Relaxed structures from a DFT study of these cases:
- the reaction Zn(hfac)2* → Zn vacancy + Zn(hfac)2(g) at a top Zn atom (originally bonded to 5 F) on ZnF2(110)
- the reaction Zn* + 2 F* → Zn vacancy + ZnF2(g) at a top Zn atom (originally bonded to 5 F) on ZnF2(110)
- a top Zn atom (originally bonded to 5 F) carrying 2 hfac (the surface has 2 F fewer) on ZnF2(110)
- the reaction Zn(hfac)* + F* + Hhfac(g) → Zn(hfac)2* + HF(g) at a top Zn atom (originally bonded to 5 F) on ZnF2(110)
- the reaction Zn* + 2 F* + 2 Hhfac(g) → Zn vacancy + Zn(hfac)2(g) + 2 HF(g) at a top Zn atom (originally bonded to 5 F) on ZnF2(110)
- the etch reaction ZnF2(s) + 2 Hhfac(g) → Zn(hfac)2(g) + 2 HF(g) of bulk ZnF2 (P42/mnm)
- the vacancy left by removing a top Zn atom (originally bonded to 5 F) and 2 F on ZnF2(110)
- a top Zn atom (originally bonded to 5 F) carrying 1 hfac (the surface has 1 F fewer) on ZnF2(110)

They can include metastable forms and reference structures, such as a clean host or a free molecule. Learned potentials proposed many of the starting structures, and made any amorphous part.

A slab (C10F106H2O4Zn48), relaxed in r2SCAN+rVV10 with the first 40 atoms held:
170
Lattice="13.2354 0 0 6.6177 12.4841 0 0 0 30" pbc="T T F"
F 0.038 0 6
F 6.654 0 6
F 6.655 3.121 6
F 13.273 3.121 6
F 6.655 6.242 6
F 13.272 6.242 6
F 6.656 9.364 6
F 13.272 9.363 6
F 4.474 1.561 6.997
F 11.092 1.561 6.997
F 4.474 4.682 6.997
F 11.091 4.682 6.997
F 4.474 7.803 6.997
F 11.091 7.803 6.997
F 11.091 10.924 6.997
F 17.709 10.924 6.997
Zn 6.56 1.561 7.133
Zn 13.178 1.561 7.133
Zn 6.56 4.682 7.133
Zn 13.178 4.682 7.133
Zn 6.56 7.803 7.133
Zn 13.178 7.803 7.133
Zn 6.56 10.924 7.133
Zn 13.178 10.924 7.133
F 2.024 1.561 7.246
F 8.642 1.561 7.245
F 8.642 4.682 7.246
F 15.259 4.682 7.246
F 8.642 7.803 7.246
F 15.259 7.803 7.245
F 8.642 10.924 7.246
F 15.259 10.924 7.246
Zn 3.267 0 7.312
Zn 9.885 0 7.311
Zn 3.267 3.121 7.311
Zn 9.884 3.121 7.311
Zn 9.884 6.242 7.312
Zn 16.502 6.242 7.311
Zn 9.884 9.363 7.312
Zn 16.502 9.363 7.311
F 6.479 -0.001 8.548
F 6.482 3.14 8.549
F 13.087 6.242 8.541
F 13.09 9.364 8.536
F 13.101 3.127 8.553
F 6.486 6.241 8.558
F 6.486 9.352 8.555
F 19.726 12.473 8.555
F 9.968 0.01 9.257
F 3.36 3.137 9.259
F 9.942 3.179 9.277
F 3.366 6.232 9.272
F 9.929 6.241 9.312
F 9.937 9.35 9.312
F 16.594 9.357 9.263
F 9.958 12.424 9.267
Zn 6.58 0.003 10.547
Zn 3.279 1.543 10.498
F 1.286 1.564 10.488
F 5.271 1.554 10.55
F 7.918 1.565 10.477
Zn 9.906 1.58 10.528
Zn 6.584 3.111 10.529
F 14.528 4.687 10.499
Zn 6.583 6.246 10.54
Zn 13.195 6.24 10.524
F 14.539 7.792 10.463
Zn 6.581 9.373 10.535
Zn 13.207 9.362 10.51
F 14.53 10.928 10.466
Zn 16.515 10.933 10.54
Zn 13.205 0.004 10.561
F 11.889 1.567 10.566
Zn 13.196 3.121 10.56
Zn 3.279 4.685 10.579
F 5.271 4.685 10.641
F 7.91 4.69 10.594
F 11.892 4.685 10.624
F 5.263 7.797 10.609
F 7.905 7.799 10.582
F 11.903 7.806 10.593
Zn 16.518 7.797 10.564
F 7.919 10.919 10.56
F 11.899 10.913 10.635
F 18.497 10.934 10.577
Zn 9.905 4.717 10.686
Zn 9.905 7.781 10.655
Zn 9.909 10.881 10.683
F 3.29 0.068 11.829
F 3.221 3.103 11.83
F 16.45 9.377 11.846
F 16.482 12.482 11.848
F 9.947 3.068 11.863
F 16.449 6.251 11.889
F 10.01 6.27 12.021
F 9.978 9.282 11.988
F 6.694 0.019 12.549
F 6.521 3.013 12.525
F 13.237 6.278 12.533
F 13.353 9.322 12.508
F 6.477 9.413 12.524
F 13.109 0.074 12.561
F 13.251 3.143 12.575
F 6.536 6.257 12.571
F 8.574 11.001 13.528
F 8.569 4.574 13.568
F 11.181 10.957 13.647
Zn 3.227 3.087 13.775
Zn 9.878 3.089 13.838
Zn 6.571 4.63 13.782
F 8.598 7.764 13.752
Zn 16.551 9.396 13.79
Zn 9.901 12.453 13.812
Zn 16.502 12.479 13.797
F 4.534 4.611 13.877
Zn 3.332 6.225 13.856
F 4.548 7.838 13.875
Zn 13.374 7.825 13.857
Zn 6.582 7.874 13.866
Zn 13.182 10.943 13.91
F 2.038 1.534 14.029
Zn 6.57 1.543 14.018
F 8.638 1.523 14.018
F 4.502 1.569 14.046
Zn 13.193 1.571 14.024
F 11.094 4.653 14.001
Zn 13.182 4.686 13.976
F 15.3 4.684 14.046
Zn 9.762 9.398 14.006
F 15.273 10.913 14.045
Zn 6.607 10.973 13.956
F 11.115 1.536 14.056
Zn 9.753 6.155 14.097
F 15.374 7.831 14.12
F 17.755 10.937 14.053
F 13.275 6.321 15.029
F 13.056 9.333 15.012
F 13.19 3.149 15.145
F 6.683 3.187 15.096
O 6.386 6.266 15.144
O 10.702 7.728 15.143
F 6.756 9.374 15.081
F 13.125 12.452 15.14
F 6.629 12.482 15.155
O 9.763 10.452 15.693
O 8.915 5.528 15.902
F 3.789 6.069 16.143
F 9.638 3.026 16.301
C 6.166 6.035 16.389
C 11.002 7.853 16.385
F 11.463 5.477 16.555
C 8.25 4.904 16.729
C 10.4 10.219 16.743
F 4.771 7.893 16.794
C 4.83 6.567 16.906
F 3.845 0.083 17.007
C 6.974 5.299 17.213
C 11.481 6.629 17.207
C 10.951 9.004 17.151
C 8.882 3.603 17.278
F 7.975 2.716 17.667
F 12.711 6.841 17.684
C 10.502 11.423 17.698
H 11.366 8.953 18.147
H 6.606 4.926 18.158
F 4.57 6.226 18.159
F 9.693 3.855 18.306
F 10.659 6.499 18.276
F 11.63 11.402 18.413
F 9.467 11.416 18.553

A slab (C10F106H2O4Zn48), relaxed in r2SCAN+rVV10 with the first 40 atoms held:
170
Lattice="13.2354 0 0 6.6177 12.4841 0 0 0 30" pbc="T T F"
F 0.038 0 6
F 6.654 0 6
F 6.655 3.121 6
F 13.273 3.121 6
F 6.655 6.242 6
F 13.272 6.242 6
F 6.656 9.364 6
F 13.272 9.363 6
F 4.474 1.561 6.997
F 11.092 1.561 6.997
F 4.474 4.682 6.997
F 11.091 4.682 6.997
F 4.474 7.803 6.997
F 11.091 7.803 6.997
F 11.091 10.924 6.997
F 17.709 10.924 6.997
Zn 6.56 1.561 7.133
Zn 13.178 1.561 7.133
Zn 6.56 4.682 7.133
Zn 13.178 4.682 7.133
Zn 6.56 7.803 7.133
Zn 13.178 7.803 7.133
Zn 6.56 10.924 7.133
Zn 13.178 10.924 7.133
F 2.024 1.561 7.246
F 8.642 1.561 7.245
F 8.642 4.682 7.246
F 15.259 4.682 7.246
F 8.642 7.803 7.246
F 15.259 7.803 7.245
F 8.642 10.924 7.246
F 15.259 10.924 7.246
Zn 3.267 0 7.312
Zn 9.885 0 7.311
Zn 3.267 3.121 7.311
Zn 9.884 3.121 7.311
Zn 9.884 6.242 7.312
Zn 16.502 6.242 7.311
Zn 9.884 9.363 7.312
Zn 16.502 9.363 7.311
F 13.065 0.011 8.541
F 13.077 6.223 8.535
F 13.079 9.374 8.542
F 6.453 0.014 8.553
F 6.447 3.124 8.555
F 13.077 3.111 8.554
F 6.457 6.241 8.566
F 6.455 9.356 8.563
F 10.056 0.044 9.265
F 3.403 3.115 9.262
F 10.049 3.165 9.284
F 3.407 6.228 9.266
F 10.039 6.254 9.269
F 9.999 9.307 9.299
F 16.659 9.371 9.255
F 10.011 12.454 9.268
F 7.951 1.573 10.415
F 14.568 7.827 10.364
F 7.941 10.896 10.409
F 14.565 10.955 10.405
Zn 6.622 0.017 10.546
Zn 3.313 1.53 10.528
F 1.3 1.555 10.462
Zn 6.628 3.123 10.545
Zn 13.247 3.113 10.539
F 7.916 4.683 10.464
F 14.555 4.655 10.466
Zn 13.225 6.264 10.486
F 7.918 7.791 10.521
Zn 16.544 7.811 10.549
Zn 13.236 9.383 10.53
Zn 16.545 10.953 10.533
Zn 6.623 12.448 10.5
Zn 9.941 1.602 10.565
Zn 3.318 4.673 10.57
Zn 9.938 4.734 10.625
Zn 6.63 6.239 10.573
Zn 6.618 9.35 10.57
Zn 9.932 10.866 10.589
F 18.529 10.917 10.638
F 5.302 1.574 10.687
F 11.972 4.647 10.75
F 5.302 4.683 10.708
F 5.295 7.779 10.705
Zn 9.93 7.752 10.745
F 11.937 7.826 10.656
F 11.924 10.948 10.667
F 11.947 1.568 10.76
F 3.175 0.006 11.845
F 3.174 3.075 11.818
F 16.398 6.25 11.835
F 16.453 9.4 11.815
F 9.861 0.025 11.854
F 9.818 3.12 11.88
F 9.849 6.184 11.892
F 9.846 9.386 11.942
F 13.491 6.333 12.444
F 6.815 0.066 12.548
F 13.444 9.426 12.519
F 6.8 12.34 12.49
F 6.823 3.106 12.568
F 6.699 9.392 12.589
F 13.461 3.065 12.707
F 6.711 6.222 12.672
F 4.565 4.651 13.637
Zn 13.292 1.387 13.72
Zn 13.31 4.836 13.722
F 11.265 7.671 13.713
F 11.26 10.971 13.714
Zn 9.993 0.058 13.806
Zn 3.36 3.097 13.763
Zn 9.943 3.251 13.827
Zn 3.323 6.254 13.783
F 4.598 7.844 13.775
Zn 16.599 9.415 13.76
Zn 9.958 12.46 13.801
F 4.576 1.542 13.926
F 11.292 1.569 13.91
Zn 6.706 4.667 13.923
F 8.641 7.805 13.935
Zn 13.264 7.879 13.893
Zn 10.078 9.324 13.95
Zn 13.303 10.988 13.933
F 17.854 10.961 13.933
Zn 6.699 1.587 13.996
F 11.48 4.353 14.007
Zn 6.642 7.796 13.979
F 15.378 7.881 14.026
F 2.082 1.572 14.117
F 8.813 1.641 14.148
F 15.317 4.6 14.053
Zn 6.713 10.846 14.058
F 15.393 10.984 14.09
F 8.772 10.926 14.155
F 8.801 4.812 14.286
Zn 9.829 6.582 14.941
F 13.48 6.272 15
F 6.648 0.037 15.123
F 13.248 0.034 15.073
F 6.573 3.173 15.125
F 13.159 9.423 15.075
F 6.532 9.288 15.201
O 6.053 6.122 15.278
O 10.267 8.623 15.853
F 3.395 6.259 15.972
O 11.054 5.788 16.208
F 4.075 4.211 16.287
F 10.985 11.095 16.411
C 5.702 5.956 16.499
O 8.432 6.689 16.497
C 4.259 5.47 16.712
C 11.156 8.745 16.749
F 13.053 4.326 16.963
C 11.847 6.383 16.971
C 11.918 7.737 17.318
C 11.326 10.165 17.318
C 7.81 6.511 17.542
C 6.445 6.152 17.632
C 12.851 5.443 17.674
F 12.564 10.42 17.736
F 14.042 6.025 17.874
F 3.842 5.546 17.963
H 12.665 8.028 18.041
F 10.498 10.314 18.368
H 5.996 6.004 18.6
F 12.373 5.076 18.875
F 9.607 5.809 18.911
C 8.598 6.689 18.86
F 9.115 7.921 18.92
F 7.836 6.506 19.947

A slab (C10F106H2O4Zn48), relaxed in r2SCAN+rVV10 with the first 40 atoms held:
170
Lattice="13.2354 0 0 6.6177 12.4841 0 0 0 30" pbc="T T F"
F 0.038 0 6
F 6.654 0 6
F 6.655 3.121 6
F 13.273 3.121 6
F 6.655 6.242 6
F 13.272 6.242 6
F 6.656 9.364 6
F 13.272 9.363 6
F 4.474 1.561 6.997
F 11.092 1.561 6.997
F 4.474 4.682 6.997
F 11.091 4.682 6.997
F 4.474 7.803 6.997
F 11.091 7.803 6.997
F 11.091 10.924 6.997
F 17.709 10.924 6.997
Zn 6.56 1.561 7.133
Zn 13.178 1.561 7.133
Zn 6.56 4.682 7.133
Zn 13.178 4.682 7.133
Zn 6.56 7.803 7.133
Zn 13.178 7.803 7.133
Zn 6.56 10.924 7.133
Zn 13.178 10.924 7.133
F 2.024 1.561 7.246
F 8.642 1.561 7.245
F 8.642 4.682 7.246
F 15.259 4.682 7.246
F 8.642 7.803 7.246
F 15.259 7.803 7.245
F 8.642 10.924 7.246
F 15.259 10.924 7.246
Zn 3.267 0 7.312
Zn 9.885 0 7.311
Zn 3.267 3.121 7.311
Zn 9.884 3.121 7.311
Zn 9.884 6.242 7.312
Zn 16.502 6.242 7.311
Zn 9.884 9.363 7.312
Zn 16.502 9.363 7.311
F 6.456 0.012 8.549
F 13.077 0.018 8.544
F 6.452 3.128 8.548
F 13.082 6.219 8.54
F 13.088 9.373 8.543
F 13.082 3.114 8.551
F 6.459 6.236 8.56
F 6.468 9.359 8.561
F 10.052 0.035 9.262
F 3.37 3.119 9.267
F 10.032 3.174 9.281
F 3.383 6.225 9.271
F 10.017 6.242 9.278
F 9.984 9.32 9.298
F 16.639 9.366 9.256
F 9.978 12.458 9.271
F 7.945 1.569 10.42
F 14.562 7.819 10.385
F 7.933 10.911 10.435
F 14.56 10.959 10.415
Zn 6.61 0.014 10.547
Zn 3.297 1.534 10.536
F 1.282 1.575 10.523
Zn 9.933 1.594 10.543
Zn 6.61 3.115 10.529
Zn 13.224 3.121 10.536
F 7.913 4.678 10.505
F 14.536 4.651 10.511
Zn 13.214 6.27 10.497
F 7.92 7.783 10.516
Zn 13.236 9.383 10.538
Zn 16.539 10.947 10.537
Zn 6.609 12.452 10.505
F 5.285 1.563 10.639
Zn 3.303 4.677 10.58
Zn 6.611 6.241 10.555
F 11.93 7.833 10.63
Zn 16.537 7.806 10.564
Zn 6.62 9.35 10.571
Zn 9.924 10.878 10.605
F 18.523 10.912 10.62
F 11.942 1.577 10.734
F 5.288 4.679 10.683
Zn 9.924 4.734 10.652
F 11.96 4.651 10.746
F 5.285 7.79 10.669
Zn 9.927 7.76 10.725
F 11.915 10.942 10.656
F 3.179 3.081 11.83
F 16.442 9.402 11.819
F 3.197 0.02 11.858
F 9.885 0.027 11.854
F 9.891 3.093 11.867
F 9.923 6.206 11.919
F 16.412 6.244 11.861
F 9.834 9.377 11.933
F 6.777 0.056 12.547
F 6.718 3.054 12.534
F 13.434 6.345 12.462
F 13.436 9.417 12.525
F 6.712 12.366 12.498
F 6.645 6.243 12.617
F 6.696 9.385 12.579
F 13.335 3.115 12.811
F 4.551 4.628 13.694
F 11.272 7.71 13.74
F 4.599 7.871 13.746
F 11.242 10.942 13.732
Zn 9.984 0.041 13.809
Zn 13.285 1.384 13.757
Zn 3.318 3.097 13.778
Zn 9.96 3.179 13.823
Zn 6.678 4.662 13.828
Zn 13.265 4.871 13.761
Zn 3.353 6.26 13.821
Zn 16.581 9.41 13.768
Zn 9.977 12.451 13.828
F 8.731 4.691 13.88
F 8.657 7.711 13.897
Zn 13.277 7.893 13.94
Zn 9.974 9.308 13.942
Zn 13.278 10.979 13.937
F 17.838 10.962 13.949
F 4.548 1.555 13.976
Zn 6.673 1.579 13.999
F 11.273 1.61 13.982
Zn 6.662 7.788 13.976
F 15.383 7.864 14.047
F 8.712 10.966 14.037
F 2.051 1.572 14.107
F 8.786 1.586 14.121
F 11.313 4.591 14.072
F 15.307 4.618 14.068
Zn 6.686 10.848 14.054
F 15.375 10.974 14.078
Zn 9.996 6.327 14.582
F 13.496 6.273 15.026
F 6.6 0.033 15.125
F 13.213 0.027 15.095
F 6.638 3.195 15.094
F 13.204 9.434 15.102
O 6.007 6.155 15.212
F 6.562 9.286 15.188
O 10.053 8.927 15.855
O 8.528 6.024 16.035
F 3.516 6.373 16.057
O 11.142 6.258 16.217
F 10.482 11.494 16.342
C 5.8 5.746 16.41
F 9.75 3.645 16.537
F 3.926 4.278 16.463
C 4.326 5.526 16.777
C 10.878 9.171 16.776
C 8.081 5.285 16.911
C 11.761 6.898 17.084
C 6.725 5.309 17.322
C 10.93 10.628 17.283
C 11.681 8.253 17.434
C 9.027 4.229 17.525
F 12.854 4.81 17.482
F 12.153 11.013 17.639
C 12.77 6.068 17.915
F 14.001 6.607 17.875
F 4.062 5.734 18.055
F 8.366 3.264 18.163
H 6.404 4.815 18.226
H 12.332 8.609 18.219
F 10.124 10.767 18.349
F 9.884 4.785 18.384
F 12.396 6.033 19.209

A slab (C10F106H2O4Zn48), relaxed in r2SCAN+rVV10 with the first 40 atoms held:
170
Lattice="13.2354 0 0 6.6177 12.4841 0 0 0 30" pbc="T T F"
F 0.038 0 6
F 6.654 0 6
F 6.655 3.121 6
F 13.273 3.121 6
F 6.655 6.242 6
F 13.272 6.242 6
F 6.656 9.364 6
F 13.272 9.363 6
F 4.474 1.561 6.997
F 11.092 1.561 6.997
F 4.474 4.682 6.997
F 11.091 4.682 6.997
F 4.474 7.803 6.997
F 11.091 7.803 6.997
F 11.091 10.924 6.997
F 17.709 10.924 6.997
Zn 6.56 1.561 7.133
Zn 13.178 1.561 7.133
Zn 6.56 4.682 7.133
Zn 13.178 4.682 7.133
Zn 6.56 7.803 7.133
Zn 13.178 7.803 7.133
Zn 6.56 10.924 7.133
Zn 13.178 10.924 7.133
F 2.024 1.561 7.246
F 8.642 1.561 7.245
F 8.642 4.682 7.246
F 15.259 4.682 7.246
F 8.642 7.803 7.246
F 15.259 7.803 7.245
F 8.642 10.924 7.246
F 15.259 10.924 7.246
Zn 3.267 0 7.312
Zn 9.885 0 7.311
Zn 3.267 3.121 7.311
Zn 9.884 3.121 7.311
Zn 9.884 6.242 7.312
Zn 16.502 6.242 7.311
Zn 9.884 9.363 7.312
Zn 16.502 9.363 7.311
F 6.464 0.021 8.537
F 13.088 3.12 8.549
F 6.459 6.224 8.548
F 13.096 9.357 8.542
F 13.089 0.011 8.56
F 6.455 3.119 8.551
F 13.097 6.237 8.551
F 6.464 9.364 8.553
F 9.968 0.048 9.268
F 3.418 3.109 9.272
F 9.95 3.163 9.295
F 3.404 6.231 9.271
F 9.976 6.256 9.267
F 9.98 9.312 9.291
F 16.623 9.356 9.262
F 10.013 12.468 9.27
F 14.558 10.911 10.392
F 1.312 1.568 10.472
F 7.907 1.573 10.538
Zn 6.58 3.111 10.526
Zn 13.225 3.119 10.54
F 14.563 4.67 10.455
Zn 13.215 6.227 10.542
Zn 6.619 6.27 10.511
F 7.903 7.828 10.497
F 14.563 7.777 10.469
Zn 13.223 9.346 10.529
Zn 6.606 9.393 10.548
Zn 16.533 10.941 10.535
F 7.928 10.955 10.488
Zn 13.225 12.451 10.496
Zn 13.214 0.015 10.568
Zn 3.299 1.538 10.558
Zn 9.909 1.604 10.589
F 11.892 1.582 10.644
Zn 3.304 4.678 10.564
F 7.87 4.651 10.566
Zn 9.915 4.731 10.624
F 5.283 7.811 10.635
Zn 16.541 7.8 10.572
Zn 9.922 10.883 10.585
F 11.92 10.906 10.597
F 18.508 10.955 10.602
F 5.305 1.555 10.697
F 5.296 4.673 10.712
F 11.929 4.665 10.657
F 11.938 7.786 10.691
Zn 9.911 7.749 10.75
F 16.456 9.383 11.845
F 3.291 0.02 11.865
F 9.852 0.007 11.852
F 3.236 3.114 11.86
F 9.835 3.135 11.931
F 9.823 6.175 11.882
F 16.502 6.227 11.883
F 9.922 9.391 11.898
F 6.619 6.314 12.538
F 13.452 9.373 12.526
F 6.581 9.494 12.541
F 13.363 12.338 12.484
F 13.262 0.07 12.577
F 13.315 3.12 12.563
F 13.444 6.178 12.563
F 6.631 3.05 12.667
Zn 6.675 1.377 13.732
Zn 6.732 4.784 13.69
Zn 9.968 0.018 13.806
Zn 3.308 3.11 13.807
Zn 3.435 6.233 13.84
F 4.627 7.838 13.829
F 11.306 7.755 13.85
Zn 13.347 7.814 13.819
F 8.592 7.893 13.773
Zn 16.584 9.38 13.793
F 11.247 10.907 13.802
Zn 10.006 12.453 13.842
Zn 9.916 3.218 13.89
F 4.694 4.592 13.914
Zn 13.225 4.642 13.922
Zn 6.701 7.941 13.921
Zn 9.907 9.29 13.921
F 8.693 10.978 13.946
F 8.656 1.477 14.023
F 4.657 1.619 13.999
F 11.14 1.628 14.016
Zn 13.259 1.568 14.01
Zn 13.262 10.851 14.027
Zn 6.666 10.968 14.02
F 17.798 10.955 13.952
F 2.156 1.54 14.075
F 15.417 4.712 14.123
F 15.4 7.782 14.103
F 15.345 10.918 14.109
F 11.127 4.696 14.27
F 8.277 4.025 14.525
F 6.57 0.02 15.083
F 13.333 3.143 15.127
F 13.078 6.241 15.086
F 13.265 9.271 15.131
F 13.176 0.034 15.168
O 6.482 6.207 15.162
F 6.508 9.398 15.174
Zn 11.072 6.586 15.413
O 10.14 9.057 15.896
O 9.223 6.181 15.966
F 10.298 12.023 16.111
F 4.035 6.417 16.152
C 6.363 5.899 16.397
F 4.56 4.394 16.739
F 8.487 11.032 16.805
C 4.918 5.683 16.887
C 10.47 9.747 16.895
C 8.735 5.617 16.953
C 9.786 11.125 17.033
O 11.788 7.125 17.182
F 10.8 4.501 17.275
C 7.361 5.599 17.292
C 9.676 4.849 17.91
C 11.965 8.112 17.924
C 11.35 9.369 17.898
F 4.743 6.017 18.158
F 9.977 11.689 18.223
H 7.083 5.23 18.269
F 9.096 3.728 18.361
F 14.189 7.553 18.469
H 11.578 10.066 18.687
F 9.989 5.605 18.968
C 13.006 7.839 19.028
F 12.633 6.787 19.768
F 13.183 8.88 19.855
